Relaxed structures from a DFT study of anatase TiO2 with 2 Al for Ti and 1 Mo for Ti in 16 formula units; lowest arrangement found, stress-free

They can include metastable forms, forms that only their symmetry keeps from distorting, and reference structures, such as a clean host or a free molecule. Many lattices were held, and may come from another functional. Learned potentials proposed many of the starting structures, and made any amorphous part.

A crystal, started in the anatase structure (Al2MoTi13O32), loosely relaxed in PBEsol with the lattice free:
{"group": "Pm", "cell": {"a": 7.524, "b": 7.504, "c": 9.529, "beta": 90.09}, "sites": [["Al", "1a", 0.2514, 0, 0.7511], ["Al", "1b", 0.5049, 0.5, 0.0036], ["Mo", "1b", 0.2526, 0.5, 0.7547], ["O", "1a", 0.0021, 0, 0.2066], ["O", "1a", 0.0039, 0, 0.786], ["O", "1a", 0.2512, 0, 0.9495], ["O", "1a", 0.2525, 0, 0.5511], ["O", "1a", 0.4991, 0, 0.785], ["O", "1a", 0.4994, 0, 0.202], ["O", "1a", 0.7519, 0, 0.5395], ["O", "1a", 0.7528, 0, 0.9524], ["O", "1b", 0.0044, 0.5, 0.7919], ["O", "1b", 0.2523, 0.5, 0.9565], ["O", "1b", 0.2546, 0.5, 0.5485], ["O", "1b", 0.4976, 0.5, 0.7979], ["O", "1b", 0.5004, 0.5, 0.2019], ["O", "1b", 0.7505, 0.5, 0.5421], ["O", "1b", 0.7508, 0.5, 0.9573], ["O", "1b", 0.9997, 0.5, 0.2081], ["O", "2c", 0.0026, 0.2533, 0.4569], ["O", "2c", 0.0037, 0.2493, 0.0415], ["O", "2c", 0.2508, 0.2552, 0.7126], ["O", "2c", 0.2518, 0.246, 0.2922], ["O", "2c", 0.5011, 0.2534, 0.4566], ["O", "2c", 0.5021, 0.2522, 0.037], ["O", "2c", 0.7509, 0.2526, 0.7067], ["O", "2c", 0.751, 0.2473, 0.2905], ["Ti", "1a", 0.0054, 0, 0.99], ["Ti", "1a", 0.4992, 0, 0.9916], ["Ti", "1a", 0.7498, 0, 0.7495], ["Ti", "1b", 0.7504, 0.5, 0.7503], ["Ti", "1b", 0.9913, 0.5, 0.0076], ["Ti", "2c", 0.2547, 0.2429, 0.4942], ["Ti", "2c", 0.5025, 0.2503, 0.2402], ["Ti", "2c", 0.7503, 0.2498, 0.4981], ["Ti", "2c", 0.9996, 0.2455, 0.2491]]}

A crystal, started in the anatase structure (Al2MoTi13O32), loosely relaxed in PBEsol with the lattice free:
{"group": "Pm", "cell": {"a": 7.533, "b": 7.511, "c": 9.512, "beta": 90.18}, "sites": [["Al", "1b", 0.5059, 0.5, 0.7497], ["Al", "1b", 0.7458, 0.5, 0.5014], ["Mo", "1b", 0.249, 0.5, 0.5048], ["O", "1a", 0.0008, 0, 0.5412], ["O", "1a", 0.2487, 0, 0.7065], ["O", "1a", 0.2504, 0, 0.2929], ["O", "1a", 0.4969, 0, 0.54], ["O", "1a", 0.4982, 0, 0.9546], ["O", "1a", 0.75, 0, 0.2944], ["O", "1a", 0.7507, 0, 0.7079], ["O", "1a", 0.9977, 0, 0.9589], ["O", "1b", 0.0033, 0.5, 0.5375], ["O", "1b", 0.2497, 0.5, 0.705], ["O", "1b", 0.2526, 0.5, 0.2961], ["O", "1b", 0.4933, 0.5, 0.543], ["O", "1b", 0.5016, 0.5, 0.9504], ["O", "1b", 0.7483, 0.5, 0.2996], ["O", "1b", 0.7492, 0.5, 0.7013], ["O", "1b", 0.9922, 0.5, 0.9576], ["O", "2c", 0.0024, 0.2497, 0.7926], ["O", "2c", 0.248, 0.2536, 0.4592], ["O", "2c", 0.2493, 0.2507, 0.0409], ["O", "2c", 0.4993, 0.2522, 0.7872], ["O", "2c", 0.4997, 0.2526, 0.2074], ["O", "2c", 0.7481, 0.249, 0.0423], ["O", "2c", 0.7481, 0.2524, 0.4621], ["O", "2c", 0.9996, 0.2528, 0.208], ["Ti", "1a", 0.2489, 0, 0.5035], ["Ti", "1a", 0.501, 0, 0.7493], ["Ti", "1a", 0.7484, 0, 0.4995], ["Ti", "1a", 0.9983, 0, 0.7493], ["Ti", "1b", 0.9839, 0.5, 0.7542], ["Ti", "2c", 0.2536, 0.246, 0.2405], ["Ti", "2c", 0.502, 0.2529, 0.9922], ["Ti", "2c", 0.749, 0.2534, 0.2567], ["Ti", "2c", 0.993, 0.2486, 0.0014]]}

A crystal, started in the anatase structure (2 Al, 1 Mo, 32 O and 13 Ti atoms), loosely relaxed in PBEsol with the lattice free:
48
Lattice="7.5225 -0.0007 -0.0014 -0.0007 7.521 0.0052 -0.0017 0.0064 9.516" pbc="T T T"
Mo 3.771 0.052 0.027
Ti 7.503 3.728 0.03
Al 7.517 7.518 0.052
O 3.752 1.859 0.394
O 7.498 1.854 0.393
O 3.75 5.666 0.423
O 7.504 5.65 0.385
O 3.736 0.005 1.977
O 3.746 3.75 1.99
O 7.508 3.749 1.976
O 7.517 7.517 1.95
Ti 7.505 5.656 2.321
Ti 7.483 1.852 2.383
Ti 3.745 5.585 2.478
Ti 3.769 1.913 2.564
O 1.859 1.869 2.827
O 5.632 1.861 2.85
O 1.865 5.639 2.795
O 5.624 5.645 2.785
O 3.758 1.881 4.42
O 7.492 1.874 4.414
O 3.739 5.643 4.378
O 7.513 5.644 4.364
Ti 1.786 1.888 4.777
Al 5.639 1.879 4.781
Ti 1.828 5.627 4.778
Ti 5.657 5.606 4.774
O 5.634 3.748 5.147
O 5.655 0.005 5.165
O 1.856 3.766 5.192
O 1.837 7.511 5.212
O 5.61 1.873 6.713
O 5.623 5.639 6.743
O 1.882 1.871 6.782
O 1.872 5.643 6.775
Ti 5.687 0.009 7.053
Ti 5.636 3.729 7.106
Ti 1.793 7.515 7.136
Ti 1.852 3.752 7.169
O 7.505 3.757 7.547
O 3.749 3.78 7.558
O 3.754 7.51 7.614
O 7.5 7.522 7.66
O 5.611 3.744 9.131
O 1.88 3.751 9.141
O 1.904 7.52 9.191
O 5.592 7.524 9.214
Ti 3.763 3.814 9.501

A crystal, started in the anatase structure (Al2MoTi13O32), loosely relaxed in PBEsol with the lattice free:
{"group": "C2", "cell": {"a": 10.637, "b": 10.637, "c": 9.508, "beta": 90.09}, "sites": [["Al", "4c", 0.1258, 0.8739, 0.7547], ["Mo", "2b", 0, 0.999, 0.5], ["O", "4c", 0.0003, 0.7525, 0.7885], ["O", "4c", 0.0008, 0.9993, 0.2955], ["O", "4c", 0.0011, 0.4997, 0.7066], ["O", "4c", 0.0023, 0.2485, 0.7928], ["O", "4c", 0.1222, 0.8781, 0.5471], ["O", "4c", 0.1226, 0.1229, 0.4594], ["O", "4c", 0.1241, 0.3775, 0.9588], ["O", "4c", 0.1241, 0.6257, 0.0451], ["O", "4c", 0.125, 0.8752, 0.9533], ["O", "4c", 0.1253, 0.6265, 0.4613], ["O", "4c", 0.1262, 0.3747, 0.5396], ["O", "4c", 0.1271, 0.1277, 0.0398], ["O", "4c", 0.2475, 0.9978, 0.2069], ["O", "4c", 0.2483, 0.9999, 0.7881], ["O", "4c", 0.2496, 0.7503, 0.708], ["O", "4c", 0.2496, 0.7513, 0.2951], ["Ti", "2a", 0, 0.2543, 0], ["Ti", "2a", 0, 0.7535, 0], ["Ti", "2b", 0, 0.5005, 0.5], ["Ti", "4c", 0.122, 0.6279, 0.2489], ["Ti", "4c", 0.1265, 0.376, 0.7502], ["Ti", "4c", 0.1308, 0.1284, 0.2402], ["Ti", "4c", 0.2496, 0.9987, 0.9903], ["Ti", "4c", 0.2497, 0.7499, 0.5013]]}

A crystal, started in the anatase structure (Al2MoTi13O32), relaxed in PBEsol with the lattice free:
{"group": "P-4m2", "cell": {"a": 7.513, "c": 9.534}, "sites": [["Al", "2g", 0, 0.5, 0.9972], ["Mo", "1a", 0, 0, 0], ["O", "2e", 0, 0, 0.2038], ["O", "2f", 0.5, 0.5, 0.2061], ["O", "2g", 0, 0.5, 0.198], ["O", "2g", 0, 0.5, 0.7972], ["O", "4j", 0, 0.2464, 0.0382], ["O", "4j", 0, 0.2517, 0.4562], ["O", "4k", 0.2466, 0.5, 0.9607], ["O", "4k", 0.2493, 0.5, 0.5425], ["O", "8l", 0.2493, 0.2496, 0.7083], ["Ti", "1b", 0.5, 0.5, 0], ["Ti", "4i", 0.2534, 0.2534, 0.5], ["Ti", "4j", 0, 0.2583, 0.2539], ["Ti", "4k", 0.2476, 0.5, 0.7579]]}

A crystal, started in the anatase structure (Al2MoTi13O32), relaxed in r2SCAN+rVV10 with the lattice free:
{"group": "P-4m2", "cell": {"a": 7.519, "c": 9.499}, "sites": [["Al", "2g", 0, 0.5, 0.9973], ["Mo", "1a", 0, 0, 0], ["O", "2e", 0, 0, 0.2043], ["O", "2f", 0.5, 0.5, 0.2065], ["O", "2g", 0, 0.5, 0.1978], ["O", "2g", 0, 0.5, 0.7975], ["O", "4j", 0, 0.2467, 0.037], ["O", "4j", 0, 0.2518, 0.4565], ["O", "4k", 0.2459, 0.5, 0.9618], ["O", "4k", 0.2493, 0.5, 0.5421], ["O", "8l", 0.2493, 0.2495, 0.7091], ["Ti", "1b", 0.5, 0.5, 0], ["Ti", "4i", 0.2535, 0.2535, 0.5], ["Ti", "4j", 0, 0.2586, 0.2534], ["Ti", "4k", 0.2473, 0.5, 0.7584]]}

A crystal, started in the anatase structure (Al2MoTi13O32), relaxed in LDA with the lattice free:
{"group": "P-4m2", "cell": {"a": 7.458, "c": 9.445}, "sites": [["Al", "2g", 0, 0.5, 0.9973], ["Mo", "1a", 0, 0, 0], ["O", "2e", 0, 0, 0.2044], ["O", "2f", 0.5, 0.5, 0.2066], ["O", "2g", 0, 0.5, 0.1987], ["O", "2g", 0, 0.5, 0.7968], ["O", "4j", 0, 0.2472, 0.0378], ["O", "4j", 0, 0.2518, 0.4568], ["O", "4k", 0.2465, 0.5, 0.9613], ["O", "4k", 0.2494, 0.5, 0.5425], ["O", "8l", 0.2489, 0.2495, 0.7087], ["Ti", "1b", 0.5, 0.5, 0], ["Ti", "4i", 0.2532, 0.2532, 0.5], ["Ti", "4j", 0, 0.2583, 0.2538], ["Ti", "4k", 0.2477, 0.5, 0.7577]]}
